Relaxed structures from a DFT study of XeF2 adsorbed on α-cristobalite SiO2(101) with 4.9 Si-CH3 per nm²

They can include metastable forms and reference structures, such as a clean host or a free molecule. Learned potentials proposed many of the starting structures, and made any amorphous part.

A slab (C8F2H32O56Si32Xe), relaxed in r2SCAN+rVV10 with the first 40 atoms held:
131
Lattice="12.8567 0 0 -2.0524 12.6918 0 0 0 30" pbc="T T F"
H 7.08 2.814 5
H 3.353 5.987 5
H -0.375 9.16 5
H 8.755 12.333 5
H 1.73 0.184 5.474
H 10.859 3.357 5.474
H 7.132 6.53 5.474
H 3.405 9.703 5.474
O 5.86 1.102 6.332
O 2.133 4.275 6.332
O 11.262 7.448 6.332
O 7.535 10.621 6.332
Si 6.589 2.542 6.355
Si 2.862 5.715 6.355
Si -0.866 8.888 6.355
Si 8.264 12.061 6.355
Si 2.254 0.294 6.843
O 9.267 0.518 6.773
Si 11.383 3.467 6.843
O 5.539 3.691 6.773
Si 7.656 6.64 6.843
O 1.812 6.864 6.773
Si 3.929 9.813 6.843
O 10.941 10.037 6.773
O 0 2.816 6.898
O 9.129 5.989 6.898
O 5.402 9.162 6.898
O 1.675 12.335 6.898
Si 5.232 0.017 7.345
O 2.383 1.84 7.29
Si 1.505 3.19 7.345
O 11.512 5.013 7.29
Si 10.634 6.363 7.345
O 7.785 8.186 7.29
Si 6.907 9.536 7.345
O 4.058 11.358 7.29
O 7.806 2.577 7.414
O 4.078 5.75 7.414
O 0.351 8.923 7.414
O 9.48 12.096 7.414
Si 9.103 1.72 7.841
Si 5.376 4.893 7.84
Si 1.648 8.066 7.846
Si 10.777 11.238 7.839
O 10.408 2.672 7.865
O 6.681 5.845 7.865
O 2.954 9.018 7.865
O -0.774 12.191 7.865
O 5.269 0.638 8.841
O 1.559 3.8 8.841
O 10.673 6.981 8.84
O 6.956 10.155 8.841
O 8.888 1.121 9.321
O 5.162 4.289 9.317
O 1.442 7.486 9.338
O 10.558 10.63 9.313
Si 4.751 0.338 10.34
Si 1.024 3.523 10.336
Si 10.15 6.7 10.34
O 5.684 8.431 10.335
Si 6.429 9.863 10.339
O 1.98 11.584 10.34
O 0.264 2.102 10.365
O 9.41 5.267 10.364
O -0.01 4.691 10.744
O 11.009 0.581 10.807
Si 9.546 1.262 10.788
O 3.699 1.476 10.801
O 7.287 3.756 10.804
Si 5.82 4.428 10.783
O 3.555 6.948 10.84
Si 2.085 7.612 10.814
O 9.115 7.855 10.781
O -0.171 10.107 10.79
Si -1.638 10.781 10.776
O 5.387 11.014 10.782
O 9.698 2.81 11.234
O 5.965 5.977 11.228
O -1.479 12.335 11.201
Si 12.497 0.965 11.338
Si 8.771 4.143 11.344
Si 5.058 7.321 11.339
O 2.212 9.15 11.307
Si 1.304 10.502 11.345
O 5.97 0.379 11.405
O 2.236 3.549 11.41
O 11.374 6.738 11.399
O 7.636 9.89 11.418
O 8.584 0.5 11.836
O 4.858 3.662 11.825
Si -0.186 5.871 11.844
O 10.254 10.038 11.83
Si 3.551 2.702 11.861
O 1.133 6.822 11.856
Si 8.962 9.058 11.864
Si 5.23 12.224 11.856
H 0.558 12.084 13.011
C 12.417 1.5 13.103
C 8.673 4.719 13.094
C 5.016 7.93 13.078
C 1.168 11.18 13.053
H 7.84 5.417 13.202
H 4.251 8.704 13.167
H 11.533 2.118 13.268
H 0.433 2.077 13.41
H 9.578 5.228 13.426
H 5.964 8.37 13.391
H 11.695 4.369 13.513
C -0.42 5.168 13.532
H 2.129 11.448 13.493
C 3.388 2.13 13.604
C 8.823 8.439 13.592
C 5.054 11.613 13.584
H 8.061 7.669 13.708
H 0.655 10.471 13.705
H 4.235 10.902 13.693
H 12.339 0.626 13.754
H 2.527 1.483 13.767
H 8.49 3.875 13.762
H 4.773 7.126 13.776
H 4.284 1.577 13.895
H 0.514 4.737 13.902
H 9.784 8.015 13.896
H 5.974 11.113 13.896
H -0.762 5.93 14.234
H 3.298 2.991 14.27
F -0.092 8.344 14.332
H 8.592 9.258 14.276
H 4.876 12.446 14.267
Xe 1.672 7.799 15.105
F 3.405 7.246 15.926

A slab (C8F2H32O56Si32Xe), relaxed in r2SCAN+rVV10 with the first 40 atoms held:
131
Lattice="12.8567 0 0 -2.0524 12.6918 0 0 0 30" pbc="T T F"
H 7.08 2.814 5
H 3.353 5.987 5
H -0.375 9.16 5
H 8.755 12.333 5
H 1.73 0.184 5.474
H 10.859 3.357 5.474
H 7.132 6.53 5.474
H 3.405 9.703 5.474
O 5.86 1.102 6.332
O 2.133 4.275 6.332
O 11.262 7.448 6.332
O 7.535 10.621 6.332
Si 6.589 2.542 6.355
Si 2.862 5.715 6.355
Si -0.866 8.888 6.355
Si 8.264 12.061 6.355
Si 2.254 0.294 6.843
O 9.267 0.518 6.773
Si 11.383 3.467 6.843
O 5.539 3.691 6.773
Si 7.656 6.64 6.843
O 1.812 6.864 6.773
Si 3.929 9.813 6.843
O 10.941 10.037 6.773
O 0 2.816 6.898
O 9.129 5.989 6.898
O 5.402 9.162 6.898
O 1.675 12.335 6.898
Si 5.232 0.017 7.345
O 2.383 1.84 7.29
Si 1.505 3.19 7.345
O 11.512 5.013 7.29
Si 10.634 6.363 7.345
O 7.785 8.186 7.29
Si 6.907 9.536 7.345
O 4.058 11.358 7.29
O 7.806 2.577 7.414
O 4.078 5.75 7.414
O 0.351 8.923 7.414
O 9.48 12.096 7.414
Si 9.103 1.72 7.846
Si 5.374 4.892 7.839
Si 1.648 8.066 7.841
Si 10.778 11.239 7.839
O 10.409 2.671 7.866
O 6.68 5.845 7.865
O 2.954 9.018 7.865
O -0.774 12.191 7.865
O 5.274 0.633 8.84
O 1.554 3.808 8.842
O 10.671 6.985 8.841
O 6.961 10.147 8.841
O 8.897 1.141 9.339
O 5.153 4.285 9.313
O 1.434 7.465 9.32
O 10.564 10.633 9.316
Si 4.755 0.346 10.341
O 0.298 2.073 10.335
Si 1.035 3.51 10.34
O 9.45 5.223 10.333
Si 10.159 6.674 10.34
Si 6.43 9.86 10.336
O 5.677 8.435 10.356
O 1.967 11.603 10.362
O 11.017 0.602 10.831
Si 9.543 1.259 10.813
O 3.716 1.496 10.787
O 7.289 3.759 10.774
Si 5.821 4.43 10.773
O -0.012 4.654 10.79
O 3.559 6.921 10.799
Si 2.095 7.6 10.786
O 9.101 7.802 10.811
O -0.161 10.097 10.797
Si -1.631 10.765 10.781
O 5.391 11.02 10.757
O 5.978 5.98 11.206
O 2.246 9.147 11.237
O -1.489 12.312 11.234
Si 12.519 0.968 11.337
O 9.663 2.795 11.318
Si 8.761 4.15 11.338
Si 5.046 7.305 11.333
Si 1.322 10.482 11.341
O 5.981 0.385 11.398
O 2.245 3.54 11.416
O 11.38 6.717 11.403
O 7.646 9.886 11.406
O 4.864 3.678 11.829
O 1.138 6.834 11.834
O 10.269 9.989 11.82
O 8.6 0.458 11.854
Si 3.568 2.704 11.865
Si -0.166 5.869 11.858
Si 8.957 9.036 11.862
Si 5.222 12.208 11.85
C 8.613 4.845 13.038
H 8.07 5.79 12.972
C 12.471 1.58 13.074
C 4.961 7.853 13.094
C 1.22 11.062 13.09
H 11.717 2.366 13.157
H 4.08 8.478 13.247
H 0.393 11.768 13.192
H 0.565 2.006 13.396
H 5.835 8.428 13.401
H 2.129 11.563 13.424
H 9.573 5.046 13.514
H 4.252 10.718 13.535
C 4.991 11.518 13.543
C 3.43 2.091 13.595
C -0.344 5.265 13.589
C 8.791 8.478 13.61
H 2.664 1.326 13.718
H 8.027 4.177 13.671
H 11.69 4.559 13.701
H 12.208 0.782 13.771
H 4.874 6.985 13.752
H 7.924 7.843 13.781
H 1.027 10.221 13.759
H 4.39 1.664 13.896
H 0.573 4.761 13.901
H 9.682 7.919 13.905
H 5.927 11.095 13.916
F 7.314 1.999 14.227
H 4.649 12.287 14.239
H 3.206 2.914 14.278
H -0.516 6.102 14.27
H 8.711 9.347 14.268
Xe 9.09 1.584 15.055
F 10.834 1.175 15.933

A slab (C8F2H32O56Si32Xe), relaxed in r2SCAN+rVV10 with the first 40 atoms held:
131
Lattice="12.8567 0 0 -2.0524 12.6918 0 0 0 30" pbc="T T F"
H 7.08 2.814 5
H 3.353 5.987 5
H -0.375 9.16 5
H 8.755 12.333 5
H 1.73 0.184 5.474
H 10.859 3.357 5.474
H 7.132 6.53 5.474
H 3.405 9.703 5.474
O 5.86 1.102 6.332
O 2.133 4.275 6.332
O 11.262 7.448 6.332
O 7.535 10.621 6.332
Si 6.589 2.542 6.355
Si 2.862 5.715 6.355
Si -0.866 8.888 6.355
Si 8.264 12.061 6.355
Si 2.254 0.294 6.843
O 9.267 0.518 6.773
Si 11.383 3.467 6.843
O 5.539 3.691 6.773
Si 7.656 6.64 6.843
O 1.812 6.864 6.773
Si 3.929 9.813 6.843
O 10.941 10.037 6.773
O 0 2.816 6.898
O 9.129 5.989 6.898
O 5.402 9.162 6.898
O 1.675 12.335 6.898
Si 5.232 0.017 7.345
O 2.383 1.84 7.29
Si 1.505 3.19 7.345
O 11.512 5.013 7.29
Si 10.634 6.363 7.345
O 7.785 8.186 7.29
Si 6.907 9.536 7.345
O 4.058 11.358 7.29
O 7.806 2.577 7.414
O 4.078 5.75 7.414
O 0.351 8.923 7.414
O 9.48 12.096 7.414
Si 9.104 1.72 7.845
Si 5.375 4.893 7.839
Si 1.648 8.066 7.841
Si 10.777 11.238 7.84
O 10.409 2.672 7.865
O 6.68 5.846 7.865
O 2.953 9.018 7.865
O -0.774 12.191 7.865
O 5.272 0.634 8.84
O 1.553 3.811 8.84
O 10.665 6.982 8.842
O 6.958 10.148 8.84
O 8.901 1.136 9.337
O 5.164 4.286 9.316
O 1.435 7.468 9.321
O 10.561 10.634 9.316
Si 4.739 0.361 10.337
O 0.261 2.098 10.328
Si 1.013 3.526 10.333
Si 10.141 6.703 10.343
Si 6.424 9.881 10.337
O 9.401 5.267 10.357
O 5.658 8.462 10.372
O 1.945 11.621 10.367
O 5.394 11.058 10.739
Si 9.538 1.279 10.813
O 3.704 1.521 10.767
O 7.276 3.76 10.823
Si 5.814 4.444 10.784
O -0.023 4.683 10.771
O 3.552 6.933 10.815
Si 2.088 7.612 10.79
O 9.104 7.855 10.796
O -0.173 10.103 10.804
Si -1.639 10.781 10.782
O 11.002 0.603 10.859
O 5.972 5.997 11.204
O 2.24 9.163 11.232
O -1.484 12.335 11.208
Si 12.512 0.979 11.334
O 9.68 2.823 11.28
Si 5.04 7.322 11.344
Si 1.31 10.492 11.344
O 5.957 0.402 11.404
O 2.217 3.548 11.418
Si 8.758 4.164 11.359
O 11.362 6.735 11.406
O 7.633 9.914 11.41
O 4.837 3.702 11.832
O 1.122 6.855 11.836
O 10.256 10.03 11.833
Si 5.212 12.234 11.839
O 8.562 0.521 11.859
Si 3.546 2.719 11.854
Si -0.181 5.888 11.852
Si 8.948 9.071 11.868
C 12.506 1.582 13.077
C 8.655 4.796 13.086
H 7.892 5.576 13.129
C 4.961 7.86 13.108
C 1.209 11.063 13.096
H 11.717 2.326 13.199
H 0.378 11.763 13.204
H 4.085 8.492 13.264
H 0.591 2.054 13.357
H 9.592 5.233 13.435
H 5.84 8.426 13.417
H 2.117 11.567 13.431
H 4.238 10.745 13.522
C 4.983 11.541 13.532
C 3.408 2.086 13.578
C -0.356 5.263 13.576
C 8.773 8.488 13.604
H 2.636 1.326 13.689
H 11.678 4.557 13.681
H 7.95 7.787 13.738
H 12.315 0.75 13.759
H 8.363 4.013 13.789
H 4.866 6.991 13.763
H 1.022 10.217 13.76
H 4.361 1.641 13.874
H 0.563 4.758 13.88
H 9.692 7.991 13.923
H 5.921 11.118 13.898
H 4.643 12.303 14.237
H 3.192 2.901 14.272
H -0.528 6.092 14.267
H 8.608 9.345 14.26
F 8.242 12.088 14.458
Xe 9.444 1.066 15.156
F 8.591 2.721 15.881

A slab (C8F2H32O56Si32Xe), relaxed in r2SCAN+rVV10 with the first 40 atoms held:
131
Lattice="12.8567 0 0 -2.0524 12.6918 0 0 0 30" pbc="T T F"
H 7.08 2.814 5
H 3.353 5.987 5
H -0.375 9.16 5
H 8.755 12.333 5
H 1.73 0.184 5.474
H 10.859 3.357 5.474
H 7.132 6.53 5.474
H 3.405 9.703 5.474
O 5.86 1.102 6.332
O 2.133 4.275 6.332
O 11.262 7.448 6.332
O 7.535 10.621 6.332
Si 6.589 2.542 6.355
Si 2.862 5.715 6.355
Si -0.866 8.888 6.355
Si 8.264 12.061 6.355
Si 2.254 0.294 6.843
O 9.267 0.518 6.773
Si 11.383 3.467 6.843
O 5.539 3.691 6.773
Si 7.656 6.64 6.843
O 1.812 6.864 6.773
Si 3.929 9.813 6.843
O 10.941 10.037 6.773
O 0 2.816 6.898
O 9.129 5.989 6.898
O 5.402 9.162 6.898
O 1.675 12.335 6.898
Si 5.232 0.017 7.345
O 2.383 1.84 7.29
Si 1.505 3.19 7.345
O 11.512 5.013 7.29
Si 10.634 6.363 7.345
O 7.785 8.186 7.29
Si 6.907 9.536 7.345
O 4.058 11.358 7.29
O 7.806 2.577 7.414
O 4.078 5.75 7.414
O 0.351 8.923 7.414
O 9.48 12.096 7.414
Si 9.103 1.718 7.843
Si 5.376 4.892 7.838
Si 1.649 8.067 7.841
Si 10.776 11.238 7.845
O 10.408 2.672 7.865
O 6.678 5.848 7.867
O 2.956 9.017 7.866
O -0.774 12.191 7.864
O 5.273 0.633 8.841
O 1.544 3.801 8.844
O 10.67 6.979 8.842
O 6.961 10.172 8.828
O 8.887 1.123 9.324
O 5.16 4.297 9.32
O 1.449 7.471 9.326
O 10.565 10.639 9.325
Si 4.74 0.372 10.342
Si 1.011 3.539 10.345
Si 10.136 6.72 10.344
O 5.669 8.478 10.32
Si 6.424 9.915 10.323
O 0.257 2.115 10.386
O 9.388 5.29 10.377
O 1.917 11.647 10.372
O 5.379 11.068 10.728
O 10.997 0.593 10.823
Si 9.533 1.271 10.797
O 3.717 1.551 10.759
O 7.278 3.77 10.823
Si 5.815 4.441 10.786
O -0.014 4.714 10.762
Si 2.074 7.644 10.802
O 9.103 7.884 10.766
O -0.186 10.113 10.834
Si -1.654 10.789 10.802
O 3.547 6.968 10.856
O 9.691 2.825 11.224
O 5.969 6.006 11.2
Si 5.059 7.329 11.248
O 2.236 9.192 11.229
O -1.498 12.343 11.229
O 5.949 0.399 11.416
Si 12.482 0.979 11.361
O 2.228 3.583 11.414
Si 8.769 4.155 11.355
O 11.356 6.752 11.411
O 7.628 9.936 11.392
Si 1.299 10.518 11.358
O 8.558 0.527 11.844
O 4.841 3.72 11.846
O 1.114 6.883 11.847
O 10.237 10.036 11.85
Si 3.545 2.737 11.855
Si -0.186 5.906 11.854
Si 8.928 9.075 11.867
Si 5.213 12.236 11.854
F 5.081 7.848 12.754
C 12.392 1.539 13.115
C 8.68 4.714 13.11
C 1.222 11.08 13.112
H 11.573 2.251 13.23
H 7.877 5.445 13.226
H 0.421 11.811 13.23
H 9.603 5.184 13.45
H 2.152 11.539 13.449
H 0.451 2.025 13.453
H 4.315 10.69 13.515
C 5.02 11.524 13.535
C 3.378 2.098 13.573
C -0.35 5.266 13.572
H 7.814 7.745 13.569
C 8.665 8.428 13.561
H 2.572 1.372 13.67
H 11.715 4.524 13.667
H 12.189 0.691 13.773
H 8.465 3.867 13.765
H 1 10.235 13.768
H 4.307 1.611 13.876
H 0.587 4.794 13.877
H 9.543 7.88 13.91
H 5.975 11.151 13.915
H 4.657 12.265 14.25
H 3.185 2.916 14.27
H -0.559 6.081 14.269
H 8.45 9.231 14.273
H 3.252 7.408 14.874
H 4.483 6.136 15.186
C 3.966 7.003 15.583
Xe 5.518 8.572 15.83
F 7.04 10.115 15.97
H 3.534 6.823 16.561
